Relaxed structures: Fm-3m Co2FeSi(110) on Pm-3m Pd3Sn(110)

1 cell of Co2FeSi(110) on 1 of Pd3Sn(110), with [1-10] along [001]; the film is strained by +1.1% and +1.1% in the plane and −1.2% along its normal. The learned potential PET-MAD placed the film on the substrate, for up to three pairs of terminations. DFT then relaxed up to 6 Å on each side of the interface, with the rest of the substrate held and the rest of the film rigid, and the same atoms of each slab alone.

The interface (12 Co, 6 Fe, 15 Pd, 6 Si and 5 Sn atoms), relaxed in r2SCAN+rVV10:
44
Lattice="3.9931 0 0 0 5.647 0 0 0 38.4" pbc="T T F"
Pd 0 0.004 7.101
Sn 0 2.829 7.066
Pd 1.997 1.433 8.349
Pd 1.996 4.222 8.352
Sn 0.001 0.001 9.813
Pd 0.001 2.826 9.814
Pd 1.996 1.411 11.189
Pd 1.996 4.237 11.19
Pd 0 0 12.604
Sn 0 2.824 12.604
Pd 1.996 1.412 14.016
Pd 1.996 4.235 14.016
Sn 0 0 15.429
Pd 0 2.824 15.429
Pd 1.997 1.426 16.817
Pd 1.997 4.226 16.813
Pd 0.001 5.643 18.195
Sn 0 2.818 18.31
Pd 1.997 1.363 19.593
Pd 1.997 4.264 19.589
Co 0.004 1.405 21.547
Co 0.004 4.221 21.546
Fe 2 2.814 21.623
Si 2.001 5.636 21.575
Fe 0.004 5.636 23.449
Co 2 1.388 23.532
Si 0.004 2.813 23.467
Co 2 4.237 23.533
Co 0.004 1.407 25.453
Fe 2.001 2.813 25.452
Co 0.004 4.218 25.453
Si 2.001 5.636 25.466
Co 2.001 1.401 27.404
Si 0.004 2.812 27.404
Co 2.001 4.224 27.404
Fe 0.004 5.636 27.404
Co 0.004 1.401 29.356
Fe 2.001 2.812 29.356
Co 0.004 4.224 29.356
Si 2.001 5.636 29.356
Co 2.001 1.401 31.308
Si 0.004 2.812 31.308
Co 2.001 4.224 31.308
Fe 0.004 5.636 31.308

The strained slab of Fm-3m Co2FeSi(110) alone (12 Co, 6 Fe and 6 Si atoms), relaxed in r2SCAN+rVV10:
24
Lattice="3.9931 0 0 0 5.647 0 0 0 23.04" pbc="T T F"
Fe 2.003 2.808 6.621
Si 2.003 5.632 6.618
Co 3.979 1.353 6.701
Co 0.028 4.264 6.701
Si 0.006 2.808 8.546
Co 2.008 1.401 8.605
Co 1.998 4.216 8.605
Fe 0.006 5.632 8.6
Fe 2.003 2.808 10.54
Si 2.003 5.632 10.544
Co 0.006 1.412 10.554
Co 0.008 4.205 10.554
Co 2.003 1.397 12.496
Si 0.007 2.808 12.496
Co 2.003 4.22 12.496
Fe 0.007 5.632 12.496
Co 0.007 1.397 14.448
Fe 2.003 2.808 14.448
Co 0.007 4.22 14.448
Si 2.003 5.632 14.448
Co 2.003 1.397 16.4
Si 0.007 2.808 16.4
Co 2.003 4.22 16.4
Fe 0.007 5.632 16.4

The interface (12 Co, 6 Fe, 15 Pd, 6 Si and 5 Sn atoms), relaxed in r2SCAN+rVV10:
44
Lattice="3.9931 0 0 0 5.647 0 0 0 38.4" pbc="T T F"
Pd 1.999 1.409 7.039
Pd 2 4.232 7.036
Sn 0.003 5.646 8.209
Pd 0.002 2.825 8.364
Pd 1.997 1.403 9.748
Pd 1.999 4.244 9.747
Pd 0.001 0.001 11.106
Sn 0.001 2.823 11.113
Pd 1.996 1.412 12.517
Pd 1.996 4.235 12.517
Sn 0 0 13.928
Pd 0 2.824 13.928
Pd 1.998 1.408 15.346
Pd 1.998 4.237 15.346
Sn 0.007 2.823 16.706
Pd 3.992 5.646 16.731
Pd 1.997 1.412 18.178
Pd 1.997 4.233 18.178
Sn 0.038 5.646 19.431
Pd 3.956 2.822 19.547
Si 2.115 2.822 21.454
Fe 2.105 5.645 21.456
Co 0.133 1.398 21.653
Co 0.133 4.246 21.653
Co 2.123 1.413 23.493
Fe 0.123 2.822 23.507
Co 2.123 4.231 23.493
Si 0.126 5.645 23.508
Si 2.118 2.822 25.447
Fe 2.117 5.645 25.431
Co 0.12 1.403 25.466
Co 0.121 4.24 25.466
Co 2.123 1.41 27.404
Fe 0.126 2.822 27.404
Co 2.123 4.233 27.404
Si 0.126 5.645 27.404
Co 0.126 1.41 29.356
Si 2.123 2.822 29.356
Co 0.126 4.233 29.356
Fe 2.123 5.645 29.356
Co 2.123 1.41 31.308
Fe 0.126 2.822 31.308
Co 2.123 4.233 31.308
Si 0.126 5.645 31.308

The interface (12 Co, 6 Fe, 15 Pd, 6 Si and 5 Sn atoms), relaxed in r2SCAN+rVV10:
44
Lattice="3.9931 0 0 0 5.647 0 0 0 38.4" pbc="T T F"
Pd 1.999 4.368 6.689
Sn 0.002 0.054 7.825
Pd 0.003 2.813 7.94
Pd 1.998 1.349 9.181
Pd 2.001 4.192 9.338
Pd 0.002 0.017 10.656
Sn 0.001 2.8 10.672
Pd 1.996 1.412 12.066
Pd 1.996 4.235 12.066
Sn 0 0 13.478
Pd 0 2.824 13.478
Pd 1.997 4.291 14.784
Pd 1.996 1.458 14.955
Sn 3.993 2.749 16.309
Pd 3.993 5.637 16.329
Pd 1.996 4.077 17.457
Pd 1.996 1.213 17.883
Pd 3.992 2.99 19.13
Sn 3.992 0.464 19.543
Pd 1.995 4.484 20.045
Fe 1.994 0.578 21.877
Co 3.991 1.927 21.918
Co 3.991 4.709 21.923
Si 1.994 3.226 21.974
Si 3.991 0.477 23.815
Fe 3.991 3.32 23.841
Co 1.994 1.887 23.888
Co 1.994 4.725 23.853
Fe 1.994 0.476 25.811
Co 3.99 1.883 25.81
Si 1.994 3.307 25.817
Co 3.991 4.725 25.816
Si 3.99 0.478 27.763
Co 1.994 1.89 27.763
Fe 3.99 3.302 27.763
Co 1.994 4.714 27.763
Fe 1.994 0.478 29.715
Co 3.99 1.89 29.715
Si 1.994 3.302 29.715
Co 3.99 4.714 29.715
Si 3.99 0.478 31.668
Co 1.994 1.89 31.668
Fe 3.99 3.302 31.668
Co 1.994 4.714 31.668
